Relaxed structures from a DFT study of a neutral Ga atom on Si's site in Cl-covered Si(001)-2×1

They can include metastable forms and reference structures, such as a clean host or a free molecule. Learned potentials proposed many of the starting structures, and made any amorphous part.

A slab (Cl16GaH32Si223, net moment 1 μB), relaxed in r2SCAN+rVV10 with the first 64 atoms held:
272
Lattice="15.3748 0 0 0 15.3748 0 0 0 32.5" pbc="T T F"
H 1.133 1.922 6
H 2.711 1.922 6
H 4.977 1.922 6
H 6.554 1.922 6
H 8.82 1.922 6
H 10.398 1.922 6
H 12.664 1.922 6
H 14.242 1.922 6
H 1.133 5.766 6
H 2.711 5.766 6
H 4.977 5.766 6
H 6.554 5.766 6
H 8.82 5.766 6
H 10.398 5.766 6
H 12.664 5.766 6
H 14.242 5.766 6
H 1.133 9.609 6
H 2.711 9.609 6
H 4.977 9.609 6
H 6.554 9.609 6
H 8.82 9.609 6
H 10.398 9.609 6
H 12.664 9.609 6
H 14.242 9.609 6
H 1.133 13.453 6
H 2.711 13.453 6
H 4.977 13.453 6
H 6.554 13.453 6
H 8.82 13.453 6
H 10.398 13.453 6
H 12.664 13.453 6
H 14.242 13.453 6
Si 0 1.922 6.968
Si 3.844 1.922 6.968
Si 7.687 1.922 6.968
Si 11.531 1.922 6.968
Si 0 5.766 6.968
Si 3.844 5.766 6.968
Si 7.687 5.766 6.968
Si 11.531 5.766 6.968
Si 0 9.609 6.968
Si 3.844 9.609 6.968
Si 7.687 9.609 6.968
Si 11.531 9.609 6.968
Si 0 13.453 6.968
Si 3.844 13.453 6.968
Si 7.687 13.453 6.968
Si 11.531 13.453 6.968
Si 0 0 8.327
Si 3.844 0 8.327
Si 7.687 0 8.327
Si 11.531 0 8.327
Si 0 3.844 8.327
Si 3.844 3.844 8.327
Si 7.687 3.844 8.327
Si 11.531 3.844 8.327
Si 0 7.687 8.327
Si 3.844 7.687 8.327
Si 7.687 7.687 8.327
Si 11.531 7.687 8.327
Si 0 11.531 8.327
Si 3.844 11.531 8.327
Si 7.687 11.531 8.327
Si 11.531 11.531 8.327
Si 1.922 0 9.682
Si 5.766 0 9.687
Si 9.609 0 9.681
Si 13.453 0 9.687
Si 1.922 3.844 9.682
Si 5.766 3.844 9.687
Si 9.609 3.844 9.681
Si 13.453 3.844 9.687
Si 1.922 7.687 9.682
Si 5.766 7.687 9.687
Si 9.609 7.687 9.681
Si 13.453 7.688 9.687
Si 1.922 11.531 9.682
Si 5.766 11.531 9.687
Si 9.609 11.531 9.681
Si 13.453 11.531 9.687
Si 1.922 1.922 11.038
Si 5.766 1.922 11.048
Si 9.61 1.922 11.037
Si 13.453 1.922 11.048
Si 1.922 5.765 11.037
Si 5.766 5.765 11.048
Si 9.609 5.765 11.037
Si 13.453 5.766 11.048
Si 1.922 9.609 11.037
Si 5.766 9.609 11.048
Si 9.609 9.609 11.037
Si 13.453 9.609 11.048
Si 1.922 13.453 11.038
Si 5.766 13.453 11.048
Si 9.609 13.453 11.037
Si 13.453 13.453 11.047
Si 0.006 1.922 12.402
Si 3.838 1.922 12.401
Si 7.694 1.922 12.401
Si 11.525 1.923 12.401
Si 0.006 5.765 12.401
Si 3.838 5.766 12.401
Si 7.694 5.765 12.401
Si 11.525 5.766 12.401
Si 0.006 9.609 12.401
Si 3.837 9.61 12.401
Si 7.694 9.609 12.401
Si 11.525 9.61 12.401
Si 0.005 13.453 12.401
Si 3.838 13.453 12.401
Si 7.694 13.453 12.401
Si 11.525 13.453 12.401
Si 0.008 0 13.76
Si 3.835 0 13.76
Si 7.698 -0.001 13.76
Si 11.522 0 13.759
Si 0.009 3.843 13.76
Si 3.834 3.844 13.76
Si 7.698 3.843 13.761
Si 11.522 3.844 13.76
Si 0.009 7.687 13.76
Si 3.834 7.688 13.76
Si 7.698 7.687 13.76
Si 11.522 7.688 13.76
Si 0.009 11.531 13.761
Si 3.834 11.532 13.76
Si 7.698 11.531 13.76
Si 11.522 11.532 13.76
Si 1.922 0.001 15.137
Si 5.768 0 15.1
Si 9.61 0.001 15.139
Si 13.451 0.001 15.1
Si 1.921 3.844 15.139
Si 5.766 3.844 15.098
Si 9.61 3.845 15.14
Si 13.453 3.845 15.1
Si 1.921 7.688 15.139
Si 5.766 7.688 15.098
Si 9.61 7.688 15.14
Si 13.453 7.688 15.099
Si 1.921 11.532 15.139
Si 5.766 11.531 15.098
Si 9.61 11.531 15.14
Si 13.452 11.531 15.1
Si 5.766 5.766 16.449
Si 5.766 9.609 16.449
Si 1.92 1.921 16.505
Si 5.767 1.923 16.451
Si 9.612 1.922 16.507
Si 13.452 1.923 16.45
Si 1.92 5.766 16.506
Si 9.611 5.766 16.508
Si 13.452 5.767 16.45
Si 1.92 9.61 16.506
Si 9.611 9.609 16.508
Si 13.453 9.609 16.45
Si 1.921 13.455 16.505
Si 5.767 13.452 16.451
Si 9.612 13.453 16.507
Si 13.452 13.453 16.451
Si 3.873 1.921 17.834
Si 7.66 1.925 17.837
Si 11.562 1.924 17.84
Si 15.344 1.922 17.837
Si 3.873 5.767 17.834
Si 7.658 5.768 17.836
Si 11.563 5.768 17.84
Si 15.344 5.767 17.838
Si 3.873 9.61 17.834
Si 7.657 9.608 17.835
Si 11.562 9.607 17.84
Si 15.344 9.61 17.838
Si 3.873 13.455 17.834
Si 7.66 13.453 17.837
Si 11.561 13.452 17.841
Si 15.345 13.456 17.836
Si 3.887 0.001 19.196
Si 7.644 0.001 19.197
Si 11.577 0.001 19.198
Si 15.328 0.002 19.198
Si 3.885 3.844 19.192
Si 7.649 3.848 19.199
Si 11.576 3.847 19.2
Si 15.33 3.844 19.195
Si 3.886 7.688 19.195
Si 7.645 7.688 19.199
Si 11.576 7.687 19.203
Si 15.328 7.689 19.198
Si 3.886 11.532 19.192
Si 7.65 11.528 19.199
Si 11.578 11.528 19.201
Si 15.331 11.535 19.194
Si 1.921 0.002 20.462
Si 9.61 0.001 20.462
Si 1.92 3.846 20.461
Si 9.613 3.858 20.471
Si 1.92 7.689 20.462
Si 9.609 7.686 20.468
Si 1.921 11.532 20.461
Si 9.613 11.518 20.471
Si 5.766 0.002 20.643
Si 13.452 0.002 20.65
Si 5.764 3.843 20.633
Si 13.456 3.846 20.646
Si 5.763 7.689 20.639
Si 5.766 11.536 20.633
Si 13.458 11.533 20.645
Si 13.455 7.689 20.651
Si 1.921 1.924 21.788
Si 9.611 1.927 21.788
Si 1.92 5.767 21.79
Si 9.601 5.778 21.818
Si 1.922 9.611 21.79
Si 9.607 9.595 21.816
Si 9.612 13.448 21.787
Si 1.922 13.453 21.788
Si 5.763 1.927 22.038
Si 13.451 1.926 22.041
Si 5.767 5.761 22.033
Si 13.453 5.765 22.041
Si 5.769 9.615 22.034
Si 13.457 9.616 22.04
Si 5.764 13.451 22.038
Si 13.452 13.453 22.041
Si 0.097 1.925 23.279
Si 3.745 1.925 23.279
Si 7.784 1.931 23.269
Si 11.431 1.932 23.284
Si 0.097 5.77 23.284
Si 3.751 5.764 23.27
Si 7.763 5.79 23.28
Si 11.446 5.792 23.295
Si 0.099 9.608 23.284
Si 3.752 9.614 23.271
Si 7.769 9.598 23.275
Si 11.45 9.591 23.294
Si 7.785 13.448 23.268
Si 11.432 13.45 23.284
Si 0.097 13.453 23.279
Si 3.746 13.453 23.279
Si 0.714 0.001 24.492
Si 3.13 0.002 24.492
Si 8.404 0.002 24.495
Si 10.819 0.004 24.495
Si 0.714 3.847 24.494
Si 3.131 3.849 24.493
Si 8.405 3.865 24.498
Si 10.82 3.863 24.496
Si 0.735 7.689 24.498
Si 3.149 7.689 24.483
Si 0.715 11.531 24.494
Si 3.132 11.53 24.494
Si 8.407 11.516 24.502
Si 10.823 11.519 24.496
Si 10.914 7.695 24.582
Ga 8.473 7.684 24.71
Cl 0.007 0.001 26.425
Cl 3.837 0.002 26.424
Cl 7.687 0.002 26.421
Cl 11.523 0.001 26.428
Cl 0.004 3.843 26.425
Cl 3.841 3.848 26.424
Cl 7.695 3.828 26.424
Cl 11.514 3.845 26.433
Cl 3.86 7.689 26.409
Cl 11.902 7.691 26.393
Cl 0.005 11.534 26.425
Cl 3.842 11.531 26.424
Cl 11.519 11.533 26.432
Cl 7.694 11.557 26.425
Cl 0.112 7.689 26.456
Cl 7.62 7.706 26.693

A slab (Cl16GaH32Si223, net moment 1 μB), relaxed in r2SCAN+rVV10 with the first 64 atoms held:
272
Lattice="15.3748 0 0 0 15.3748 0 0 0 32.5" pbc="T T F"
H 1.133 1.922 6
H 2.711 1.922 6
H 4.977 1.922 6
H 6.554 1.922 6
H 8.82 1.922 6
H 10.398 1.922 6
H 12.664 1.922 6
H 14.242 1.922 6
H 1.133 5.766 6
H 2.711 5.766 6
H 4.977 5.766 6
H 6.554 5.766 6
H 8.82 5.766 6
H 10.398 5.766 6
H 12.664 5.766 6
H 14.242 5.766 6
H 1.133 9.609 6
H 2.711 9.609 6
H 4.977 9.609 6
H 6.554 9.609 6
H 8.82 9.609 6
H 10.398 9.609 6
H 12.664 9.609 6
H 14.242 9.609 6
H 1.133 13.453 6
H 2.711 13.453 6
H 4.977 13.453 6
H 6.554 13.453 6
H 8.82 13.453 6
H 10.398 13.453 6
H 12.664 13.453 6
H 14.242 13.453 6
Si 0 1.922 6.968
Si 3.844 1.922 6.968
Si 7.687 1.922 6.968
Si 11.531 1.922 6.968
Si 0 5.766 6.968
Si 3.844 5.766 6.968
Si 7.687 5.766 6.968
Si 11.531 5.766 6.968
Si 0 9.609 6.968
Si 3.844 9.609 6.968
Si 7.687 9.609 6.968
Si 11.531 9.609 6.968
Si 0 13.453 6.968
Si 3.844 13.453 6.968
Si 7.687 13.453 6.968
Si 11.531 13.453 6.968
Si 0 0 8.327
Si 3.844 0 8.327
Si 7.687 0 8.327
Si 11.531 0 8.327
Si 0 3.844 8.327
Si 3.844 3.844 8.327
Si 7.687 3.844 8.327
Si 11.531 3.844 8.327
Si 0 7.687 8.327
Si 3.844 7.687 8.327
Si 7.687 7.687 8.327
Si 11.531 7.687 8.327
Si 0 11.531 8.327
Si 3.844 11.531 8.327
Si 7.687 11.531 8.327
Si 11.531 11.531 8.327
Si 1.922 0 9.682
Si 5.766 0 9.687
Si 9.609 0 9.681
Si 13.453 0 9.687
Si 1.922 3.844 9.682
Si 5.766 3.844 9.687
Si 9.609 3.844 9.681
Si 13.453 3.844 9.687
Si 1.922 7.688 9.682
Si 5.766 7.687 9.687
Si 9.609 7.688 9.681
Si 13.453 7.688 9.687
Si 1.922 11.531 9.681
Si 5.766 11.531 9.687
Si 9.609 11.531 9.681
Si 13.453 11.531 9.687
Si 1.922 1.922 11.038
Si 5.766 1.922 11.048
Si 9.609 1.922 11.037
Si 13.453 1.922 11.048
Si 1.922 5.766 11.037
Si 5.766 5.765 11.048
Si 9.609 5.766 11.037
Si 13.453 5.766 11.048
Si 1.922 9.61 11.038
Si 5.766 9.609 11.048
Si 9.609 9.609 11.037
Si 13.453 9.61 11.048
Si 1.923 13.453 11.037
Si 5.766 13.453 11.048
Si 9.609 13.453 11.037
Si 13.452 13.453 11.047
Si 0.007 1.921 12.402
Si 3.838 1.922 12.402
Si 7.694 1.922 12.402
Si 11.524 1.923 12.401
Si 0.006 5.766 12.401
Si 3.838 5.766 12.401
Si 7.694 5.766 12.402
Si 11.524 5.766 12.401
Si 0.007 9.61 12.402
Si 3.838 9.61 12.402
Si 7.694 9.609 12.402
Si 11.524 9.61 12.401
Si 0.007 13.453 12.398
Si 3.839 13.453 12.402
Si 7.694 13.453 12.401
Si 11.523 13.454 12.401
Si 3.836 0 13.761
Si 7.698 -0.001 13.761
Si 11.521 0 13.759
Si 0.01 3.844 13.759
Si 3.834 3.844 13.761
Si 7.698 3.843 13.761
Si 11.521 3.845 13.76
Si 0.01 7.688 13.759
Si 3.835 7.688 13.76
Si 7.698 7.687 13.761
Si 11.521 7.688 13.76
Si 0.01 11.533 13.759
Si 3.836 11.532 13.761
Si 7.698 11.531 13.761
Si 11.521 11.532 13.76
Si 0.01 15.372 13.758
Si 1.922 -0.001 15.138
Si 5.767 0.001 15.101
Si 9.609 0.001 15.141
Si 1.922 3.845 15.139
Si 5.766 3.845 15.099
Si 9.609 3.845 15.14
Si 13.453 3.845 15.097
Si 1.922 7.689 15.139
Si 5.766 7.687 15.099
Si 9.609 7.687 15.14
Si 13.453 7.688 15.097
Si 1.923 11.534 15.138
Si 5.768 11.531 15.101
Si 9.609 11.531 15.141
Si 13.452 11.534 15.097
Si 13.453 15.373 15.095
Si 13.454 1.92 16.442
Si 13.452 5.767 16.448
Si 13.453 9.612 16.444
Si 13.453 13.454 16.45
Si 1.92 1.921 16.503
Si 5.768 1.923 16.451
Si 9.61 1.923 16.508
Si 1.921 5.767 16.506
Si 5.767 5.766 16.451
Si 9.61 5.766 16.509
Si 1.92 9.613 16.503
Si 5.767 9.608 16.452
Si 9.61 9.608 16.509
Si 1.926 13.454 16.509
Si 5.769 13.453 16.453
Si 9.611 13.453 16.508
Si 3.871 1.923 17.832
Si 7.659 1.93 17.84
Si 11.567 1.922 17.831
Si 15.342 1.923 17.833
Si 3.873 5.768 17.835
Si 7.658 5.767 17.839
Si 11.563 5.766 17.838
Si 15.343 5.768 17.835
Si 3.871 9.613 17.832
Si 7.658 9.604 17.841
Si 11.564 9.61 17.834
Si 15.342 9.613 17.833
Si 3.879 13.455 17.843
Si 7.66 13.454 17.841
Si 11.561 13.453 17.841
Si 15.346 13.455 17.835
Si 3.893 0.006 19.199
Si 7.647 0.005 19.198
Si 11.578 0.004 19.195
Si 15.333 0.002 19.193
Si 3.886 3.842 19.191
Si 7.646 3.849 19.207
Si 11.579 3.839 19.191
Si 15.326 3.844 19.192
Si 3.885 7.694 19.192
Si 7.645 7.682 19.209
Si 11.576 7.69 19.196
Si 15.325 7.692 19.192
Si 3.893 11.528 19.2
Si 7.647 11.527 19.2
Si 11.577 11.528 19.197
Si 15.332 11.534 19.193
Si 1.923 0.004 20.461
Si 9.613 0.01 20.464
Si 1.916 3.846 20.455
Si 9.622 3.86 20.461
Si 1.915 7.691 20.455
Si 9.617 7.669 20.468
Si 1.923 11.532 20.461
Si 9.611 11.52 20.467
Si 5.773 0.013 20.648
Si 13.457 0.002 20.642
Si 5.756 3.861 20.64
Si 13.452 3.85 20.645
Si 5.755 7.679 20.64
Si 13.453 7.688 20.645
Si 5.773 11.525 20.65
Si 13.457 11.534 20.643
Si 1.924 1.927 21.786
Si 9.615 1.938 21.793
Si 1.89 5.769 21.78
Si 9.602 5.758 21.812
Si 1.923 9.61 21.787
Si 9.613 9.591 21.798
Si 1.925 13.456 21.787
Si 9.616 13.454 21.781
Si 5.775 1.942 22.045
Si 13.461 1.925 22.032
Si 5.738 5.768 22.047
Si 13.449 5.77 22.046
Si 5.777 9.595 22.049
Si 13.458 9.613 22.035
Si 5.765 13.456 22.035
Si 13.457 13.456 22.036
Si 3.716 5.77 23.242
Si 0.1 1.927 23.278
Si 3.75 1.93 23.275
Si 11.447 1.93 23.278
Si 7.796 1.954 23.287
Si 0.086 5.769 23.284
Ga 7.733 5.783 23.33
Si 11.436 5.772 23.276
Si 0.099 9.61 23.279
Si 3.75 9.609 23.275
Si 7.797 9.588 23.296
Si 11.446 9.608 23.281
Si 0.1 13.456 23.277
Si 3.749 13.456 23.278
Si 7.788 13.46 23.26
Si 11.437 13.456 23.277
Si 0.716 0.004 24.49
Si 3.133 0.007 24.489
Si 8.415 0.008 24.489
Si 10.828 0.008 24.492
Si 0.717 3.847 24.495
Si 10.872 3.849 24.518
Si 3.13 3.856 24.479
Si 0.717 7.69 24.496
Si 3.13 7.682 24.48
Si 10.858 7.694 24.522
Si 0.716 11.533 24.49
Si 3.132 11.531 24.49
Si 8.411 11.538 24.492
Si 10.825 11.532 24.493
Si 8.469 3.831 24.591
Si 8.453 7.707 24.61
Cl 0.009 0.001 26.423
Cl 3.839 0.008 26.423
Cl 11.528 0 26.427
Cl 0.034 3.841 26.437
Cl 11.661 3.84 26.419
Cl 3.871 3.865 26.4
Cl 0.034 7.694 26.438
Cl 3.872 7.674 26.4
Cl 11.659 7.69 26.419
Cl 0.009 11.536 26.423
Cl 3.839 11.53 26.423
Cl 11.527 11.535 26.428
Cl 7.695 11.575 26.419
Cl 7.697 15.359 26.416
Cl 7.834 3.716 26.546
Cl 7.838 7.859 26.569

A slab (Cl16GaH32Si223, net moment 1 μB), relaxed in r2SCAN+rVV10 with the first 64 atoms held:
272
Lattice="15.3748 0 0 0 15.3748 0 0 0 32.5" pbc="T T F"
H 1.133 1.922 6
H 2.711 1.922 6
H 4.977 1.922 6
H 6.554 1.922 6
H 8.82 1.922 6
H 10.398 1.922 6
H 12.664 1.922 6
H 14.242 1.922 6
H 1.133 5.766 6
H 2.711 5.766 6
H 4.977 5.766 6
H 6.554 5.766 6
H 8.82 5.766 6
H 10.398 5.766 6
H 12.664 5.766 6
H 14.242 5.766 6
H 1.133 9.609 6
H 2.711 9.609 6
H 4.977 9.609 6
H 6.554 9.609 6
H 8.82 9.609 6
H 10.398 9.609 6
H 12.664 9.609 6
H 14.242 9.609 6
H 1.133 13.453 6
H 2.711 13.453 6
H 4.977 13.453 6
H 6.554 13.453 6
H 8.82 13.453 6
H 10.398 13.453 6
H 12.664 13.453 6
H 14.242 13.453 6
Si 0 1.922 6.968
Si 3.844 1.922 6.968
Si 7.687 1.922 6.968
Si 11.531 1.922 6.968
Si 0 5.766 6.968
Si 3.844 5.766 6.968
Si 7.687 5.766 6.968
Si 11.531 5.766 6.968
Si 0 9.609 6.968
Si 3.844 9.609 6.968
Si 7.687 9.609 6.968
Si 11.531 9.609 6.968
Si 0 13.453 6.968
Si 3.844 13.453 6.968
Si 7.687 13.453 6.968
Si 11.531 13.453 6.968
Si 0 0 8.327
Si 3.844 0 8.327
Si 7.687 0 8.327
Si 11.531 0 8.327
Si 0 3.844 8.327
Si 3.844 3.844 8.327
Si 7.687 3.844 8.327
Si 11.531 3.844 8.327
Si 0 7.687 8.327
Si 3.844 7.687 8.327
Si 7.687 7.687 8.327
Si 11.531 7.687 8.327
Si 0 11.531 8.327
Si 3.844 11.531 8.327
Si 7.687 11.531 8.327
Si 11.531 11.531 8.327
Si 1.922 0 9.682
Si 5.766 0 9.687
Si 9.609 0 9.682
Si 13.453 0.001 9.687
Si 1.922 3.844 9.682
Si 5.766 3.844 9.687
Si 9.609 3.844 9.682
Si 13.453 3.844 9.687
Si 1.922 7.687 9.682
Si 5.765 7.687 9.687
Si 9.609 7.687 9.682
Si 13.453 7.687 9.687
Si 1.922 11.531 9.682
Si 5.765 11.531 9.687
Si 9.609 11.531 9.682
Si 13.453 11.53 9.687
Si 1.922 1.922 11.038
Si 5.766 1.922 11.048
Si 9.609 1.922 11.038
Si 13.453 1.922 11.048
Si 1.922 5.766 11.037
Si 5.765 5.766 11.048
Si 9.609 5.765 11.037
Si 13.453 5.766 11.047
Si 1.922 9.61 11.038
Si 5.765 9.609 11.048
Si 9.609 9.609 11.038
Si 13.453 9.609 11.048
Si 1.922 13.453 11.038
Si 5.765 13.453 11.047
Si 9.609 13.453 11.038
Si 13.453 13.453 11.044
Si 0.006 1.922 12.401
Si 3.838 1.922 12.401
Si 7.693 1.922 12.401
Si 11.525 1.922 12.401
Si 0.006 5.765 12.4
Si 3.838 5.766 12.401
Si 7.693 5.765 12.401
Si 11.525 5.766 12.4
Si 0.006 9.609 12.401
Si 3.838 9.609 12.401
Si 7.693 9.608 12.401
Si 11.525 9.609 12.401
Si 0.004 13.453 12.399
Si 3.838 13.453 12.401
Si 7.693 13.453 12.401
Si 11.527 13.453 12.399
Si 0.007 -0.001 13.758
Si 3.834 0 13.76
Si 7.697 -0.001 13.76
Si 0.008 3.844 13.76
Si 3.834 3.844 13.76
Si 7.697 3.843 13.76
Si 11.522 3.844 13.759
Si 0.008 7.687 13.759
Si 3.833 7.688 13.76
Si 7.697 7.687 13.76
Si 11.522 7.687 13.76
Si 0.007 11.533 13.758
Si 3.834 11.532 13.76
Si 7.697 11.531 13.76
Si 11.524 11.532 13.758
Si 11.524 15.373 13.758
Si 5.766 0 15.1
Si 13.453 0.001 15.1
Si 1.921 3.845 15.138
Si 5.766 3.845 15.098
Si 9.611 3.844 15.137
Si 13.453 3.844 15.1
Si 1.92 7.687 15.137
Si 5.765 7.686 15.098
Si 9.61 7.685 15.138
Si 13.453 7.686 15.1
Si 1.919 11.534 15.135
Si 5.765 11.531 15.1
Si 9.611 11.532 15.135
Si 13.453 11.53 15.1
Si 1.92 15.373 15.136
Si 9.611 15.371 15.135
Si 13.453 13.453 16.449
Si 1.917 1.92 16.501
Si 5.766 1.924 16.452
Si 9.615 1.917 16.499
Si 13.453 1.923 16.451
Si 1.922 5.767 16.507
Si 5.765 5.765 16.453
Si 9.609 5.764 16.507
Si 13.453 5.765 16.452
Si 1.916 9.613 16.499
Si 5.765 9.607 16.452
Si 9.614 9.61 16.501
Si 13.452 9.607 16.451
Si 1.923 13.454 16.507
Si 5.765 13.453 16.455
Si 9.608 13.452 16.507
Si 3.866 1.923 17.829
Si 7.667 1.919 17.827
Si 11.561 1.923 17.838
Si 15.345 1.926 17.838
Si 3.872 5.767 17.838
Si 7.659 5.763 17.838
Si 11.56 5.764 17.838
Si 15.345 5.766 17.838
Si 3.863 9.612 17.827
Si 7.665 9.607 17.829
Si 11.56 9.604 17.838
Si 15.344 9.607 17.838
Si 3.873 13.454 17.843
Si 7.657 13.451 17.843
Si 11.559 13.451 17.835
Si 15.346 13.454 17.835
Si 3.888 0.008 19.202
Si 7.643 0.005 19.202
Si 15.332 0.002 19.193
Si 3.89 3.841 19.198
Si 7.642 3.834 19.196
Si 11.571 3.844 19.201
Si 15.335 3.847 19.202
Si 3.889 7.697 19.196
Si 7.64 7.69 19.198
Si 11.57 7.683 19.202
Si 15.334 7.687 19.201
Si 3.888 11.526 19.201
Si 7.642 11.523 19.202
Si 11.573 11.528 19.193
Si 15.331 11.532 19.193
Si 11.574 15.373 19.193
Si 1.92 0.008 20.466
Si 9.611 0.002 20.465
Si 1.925 3.857 20.473
Si 9.606 3.851 20.471
Si 1.924 7.679 20.471
Si 9.605 7.672 20.472
Si 1.919 11.528 20.465
Si 9.61 11.522 20.465
Si 5.768 3.843 20.619
Si 13.453 3.845 20.644
Si 5.763 7.686 20.618
Si 13.452 7.685 20.644
Si 5.764 11.521 20.65
Si 13.452 11.533 20.637
Si 13.453 15.371 20.637
Si 5.766 0.008 20.65
Si 1.921 1.932 21.796
Si 9.612 1.925 21.795
Si 1.918 5.769 21.826
Si 9.612 5.761 21.826
Si 1.919 9.604 21.795
Si 9.609 9.598 21.796
Si 9.609 13.449 21.786
Si 1.921 13.455 21.786
Si 13.454 1.915 22.026
Si 13.452 5.765 22.039
Si 5.763 9.587 22.049
Si 13.451 9.615 22.026
Si 5.765 13.452 22.043
Si 13.452 13.452 22.033
Si 5.767 1.943 22.05
Ga 5.765 5.766 22.112
Si 0.086 1.921 23.277
Si 3.741 1.945 23.29
Si 7.792 1.941 23.29
Si 11.446 1.918 23.276
Si 0.077 5.766 23.288
Si 3.721 5.768 23.33
Si 7.809 5.76 23.33
Si 11.453 5.763 23.288
Si 0.084 9.611 23.276
Si 3.739 9.588 23.289
Si 7.789 9.584 23.289
Si 11.444 9.609 23.277
Si 0.096 13.454 23.275
Si 3.745 13.454 23.275
Si 7.785 13.45 23.275
Si 11.435 13.451 23.276
Si 0.71 0.001 24.489
Si 3.127 0.007 24.489
Si 8.405 0.003 24.489
Si 0.671 3.837 24.51
Si 8.457 3.848 24.531
Si 10.863 3.834 24.51
Si 3.078 3.852 24.53
Si 0.667 7.695 24.51
Si 3.074 7.682 24.531
Si 8.452 7.677 24.529
Si 10.859 7.692 24.51
Si 0.708 11.531 24.489
Si 3.125 11.526 24.489
Si 8.403 11.522 24.488
Si 10.82 11.528 24.489
Si 10.822 15.373 24.489
Cl 11.597 3.828 26.433
Cl 15.314 3.833 26.433
Cl 11.59 7.697 26.433
Cl 15.309 7.702 26.433
Cl 0.003 11.537 26.423
Cl 3.831 11.538 26.422
Cl 7.698 11.537 26.422
Cl 11.524 11.532 26.423
Cl 0.005 15.372 26.423
Cl 3.833 15.367 26.422
Cl 7.699 15.365 26.422
Cl 11.527 15.367 26.423
Cl 3.78 3.816 26.465
Cl 7.755 3.814 26.467
Cl 3.776 7.715 26.466
Cl 7.75 7.713 26.465
